Relaxed structures: Pm-3m NiAl(110) on P3121 GaAsO4(01-12)

6 cells of NiAl(110) on 1 of GaAsO4(01-12), with [1-11] along [2-1-10]; the film is strained by +1.9% and −0.5% in the plane and −0.3% along its normal. The learned potential PET-MAD placed the film on the substrate, for up to three pairs of terminations. DFT then relaxed up to 6 Å on each side of the interface, with the rest of the substrate held and the rest of the film rigid, and the same atoms of each slab alone.

The interface (36 Al, 18 As, 18 Ga, 36 Ni and 72 O atoms), relaxed in r2SCAN+rVV10:
180
Lattice="4.9258 0 0 0 14.2574 0 0 0 44.8" pbc="T T F"
O 3.5 9.54 6.817
O 4.348 3.028 7.021
O 1.82 7.431 7.518
O 4.255 0.207 7.561
O 1.969 4.442 7.997
As 2.764 8.754 8.009
As 3.611 4.113 8.133
O 2.089 12.904 8.133
O 4.353 5.613 8.156
Ga 4.755 1.777 8.368
Ga 1.178 6.071 8.483
O 4.473 11.758 8.451
As 3.688 13.233 8.541
Ga 1.285 11.439 8.842
O 1.647 9.729 8.952
O 3.76 8.214 9.317
O 3.791 2.99 9.438
O 1.172 1.303 9.545
O 3.817 13.797 10.135
O 1.324 6.549 10.264
O 1.691 11.88 10.856
O 4.203 4.917 11.008
Ga 3.58 8.741 11.029
As 1.05 1.697 11.205
O 4.439 10.4 11.369
O 1.795 3.166 11.503
As 0.291 6.144 11.525
Ga 2.761 13.332 11.533
O 1.924 9.167 11.713
O 4.407 1.822 11.791
Ga 3.562 3.468 11.9
As 1.092 10.605 11.889
O 1.708 0.421 12.107
O 4.231 7.393 12.094
O 1.287 5.69 12.797
O 3.792 12.87 12.951
O 1.329 11.101 13.493
O 3.75 4.023 13.647
O 4.171 9.292 14.337
O 1.768 2.32 14.351
Ga 1.099 6.245 14.544
As 3.555 13.366 14.555
O 4.292 0.614 14.807
As 2.742 3.58 14.931
O 1.931 7.856 14.879
Ga 0.264 10.709 14.931
O 1.931 13.562 14.983
O 4.292 6.546 15.055
Ga 1.099 0.915 15.318
As 3.555 8.052 15.307
O 1.768 4.84 15.511
O 4.171 12.126 15.525
O 3.75 3.137 16.215
O 1.329 10.317 16.369
O 3.792 8.548 16.911
O 1.287 1.47 17.065
O 1.708 6.739 17.755
O 4.231 14.025 17.768
Ga 3.562 3.692 17.962
As 1.092 10.813 17.973
O 1.829 12.319 18.225
As 0.279 1.027 18.349
O 4.394 5.303 18.296
Ga 2.727 8.156 18.349
O 4.394 11.009 18.401
O 1.829 3.994 18.473
As 1.092 5.499 18.725
Ga 3.562 12.62 18.735
O 4.231 2.288 18.929
O 1.708 9.573 18.943
O 1.287 0.585 19.632
O 3.792 7.764 19.787
O 1.329 5.995 20.328
O 3.75 13.175 20.483
O 4.171 4.187 21.172
O 1.768 11.472 21.186
Ga 1.114 1.213 21.356
As 3.567 8.226 21.388
O 4.29 9.737 21.607
O 1.964 2.793 21.701
As 2.715 12.738 21.724
Ga 0.311 5.577 21.793
O 1.958 8.443 21.847
O 4.317 1.487 21.89
Ga 1.094 10.038 22.067
As 3.564 2.974 22.217
O 4.216 7.013 22.332
O 1.773 14.017 22.296
O 3.685 12.19 22.986
O 1.555 5.423 23.167
O 3.758 3.376 23.843
O 1.111 10.675 23.803
O 1.654 1.713 24.407
O 4.096 8.869 24.632
O 4.225 0.215 24.651
Ga 3.403 12.823 24.659
As 1.185 5.64 24.8
O 4.473 5.981 24.928
O 1.64 13.123 25.01
As 0.915 0.39 25.055
As 0.148 10.161 25.067
Ga 2.917 2.82 25.51
O 1.992 6.936 25.646
O 1.58 4.268 25.712
O 4.062 11.455 25.73
Ga 3.884 7.479 25.915
O 1.201 9.854 26.342
O 0.91 0.623 26.788
Al 2.026 6.843 27.752
Al 3.787 11.619 27.791
Al 0.597 2.147 27.939
Ni 3.128 2.324 27.898
Ni 1.389 4.483 27.921
Al 3.882 4.592 27.945
Al 0.598 9.251 27.954
Al 2.217 14.036 27.975
Ni 4.522 6.954 28.083
Ni 3.124 9.122 28.128
Ni 4.574 13.922 28.099
Ni 1.358 11.742 28.159
Ni 1.407 0.992 29.95
Al 3.85 1.014 29.937
Al 2.228 3.36 29.926
Ni 4.686 3.351 29.921
Al 0.559 5.699 29.924
Ni 2.993 5.75 29.914
Ni 1.395 8.041 29.889
Al 2.222 10.453 29.947
Ni 4.67 10.48 29.893
Al 0.577 12.875 30.019
Ni 3.062 12.858 29.958
Al 3.858 8.083 30.066
Ni 1.392 4.537 31.918
Al 3.851 4.54 31.943
Al 0.582 9.292 31.948
Al 0.565 2.176 31.957
Ni 3.02 2.152 31.96
Al 2.219 6.907 31.964
Ni 4.704 6.907 31.989
Ni 3.037 9.304 31.972
Ni 1.412 11.657 31.953
Al 3.871 11.661 31.958
Al 2.215 14.043 31.964
Ni 4.667 14.06 31.983
Ni 1.398 0.976 33.977
Al 3.861 0.976 33.969
Al 2.219 3.352 33.969
Ni 4.682 3.352 33.977
Al 0.577 5.728 33.969
Ni 3.04 5.728 33.977
Ni 1.398 8.105 33.977
Al 3.861 8.105 33.969
Al 2.219 10.481 33.969
Ni 4.682 10.481 33.977
Al 0.577 12.857 33.969
Ni 3.04 12.857 33.977
Ni 3.039 2.163 35.936
Ni 1.397 4.54 35.936
Ni 4.681 6.916 35.936
Ni 3.039 9.292 35.936
Ni 1.397 11.668 35.936
Ni 4.681 14.045 35.936
Al 0.576 2.163 35.99
Al 3.86 4.54 35.99
Al 2.218 6.916 35.99
Al 0.576 9.292 35.99
Al 3.86 11.668 35.99
Al 2.218 14.044 35.99
Ni 1.399 0.975 37.901
Ni 4.683 3.351 37.901
Ni 3.041 5.728 37.901
Ni 1.399 8.104 37.901
Ni 4.683 10.48 37.901
Ni 3.041 12.856 37.901
Al 3.861 0.974 38.036
Al 2.219 3.35 38.036
Al 0.577 5.726 38.036
Al 3.861 8.102 38.036
Al 2.219 10.479 38.036
Al 0.577 12.855 38.036

The strained slab of Pm-3m NiAl(110) alone (36 Al and 36 Ni atoms), relaxed in r2SCAN+rVV10:
72
Lattice="4.9258 0 0 0 14.2574 0 0 0 24" pbc="T T F"
Al 0.567 2.178 6.9
Al 3.85 4.555 6.901
Al 2.208 6.931 6.9
Al 0.567 9.307 6.9
Al 3.85 11.683 6.9
Al 2.209 14.06 6.9
Ni 3.03 2.179 7.081
Ni 1.388 4.555 7.081
Ni 4.671 6.932 7.081
Ni 3.03 9.307 7.081
Ni 1.388 11.684 7.081
Ni 4.672 14.06 7.081
Ni 1.387 0.99 9.001
Al 3.85 0.99 8.979
Al 2.208 3.366 8.979
Ni 4.671 3.366 9.001
Al 0.566 5.743 8.979
Ni 3.029 5.742 9.001
Ni 1.387 8.119 9.001
Al 3.85 8.119 8.979
Al 2.208 10.495 8.979
Ni 4.671 10.495 9.001
Al 0.567 12.871 8.979
Ni 3.029 12.871 9.001
Al 0.567 2.178 10.997
Ni 3.03 2.178 10.982
Ni 1.388 4.555 10.982
Al 3.851 4.554 10.997
Al 2.209 6.931 10.997
Ni 4.672 6.931 10.982
Al 0.567 9.307 10.997
Ni 3.03 9.307 10.982
Ni 1.388 11.683 10.982
Al 3.851 11.683 10.997
Al 2.209 14.059 10.997
Ni 4.672 14.059 10.982
Ni 1.388 0.99 13.007
Al 3.851 0.99 12.998
Al 2.209 3.366 12.998
Ni 4.672 3.366 13.007
Al 0.567 5.742 12.998
Ni 3.03 5.742 13.007
Ni 1.388 8.118 13.007
Al 3.851 8.118 12.998
Al 2.209 10.495 12.998
Ni 4.672 10.495 13.007
Al 0.567 12.871 12.998
Ni 3.03 12.871 13.007
Al 0.566 2.177 15.02
Ni 3.029 2.177 14.965
Ni 1.387 4.554 14.965
Al 3.85 4.553 15.02
Al 2.208 6.929 15.02
Ni 4.671 6.93 14.965
Al 0.566 9.306 15.02
Ni 3.029 9.306 14.965
Ni 1.387 11.682 14.965
Al 3.85 11.682 15.02
Al 2.208 14.058 15.02
Ni 4.671 14.058 14.965
Ni 1.388 0.989 16.93
Ni 4.672 3.365 16.93
Ni 3.03 5.741 16.93
Ni 1.388 8.118 16.93
Ni 4.672 10.494 16.93
Ni 3.03 12.87 16.93
Al 3.851 0.987 17.065
Al 2.209 3.364 17.065
Al 0.567 5.74 17.065
Al 3.851 8.116 17.065
Al 2.209 10.492 17.065
Al 0.567 12.868 17.065
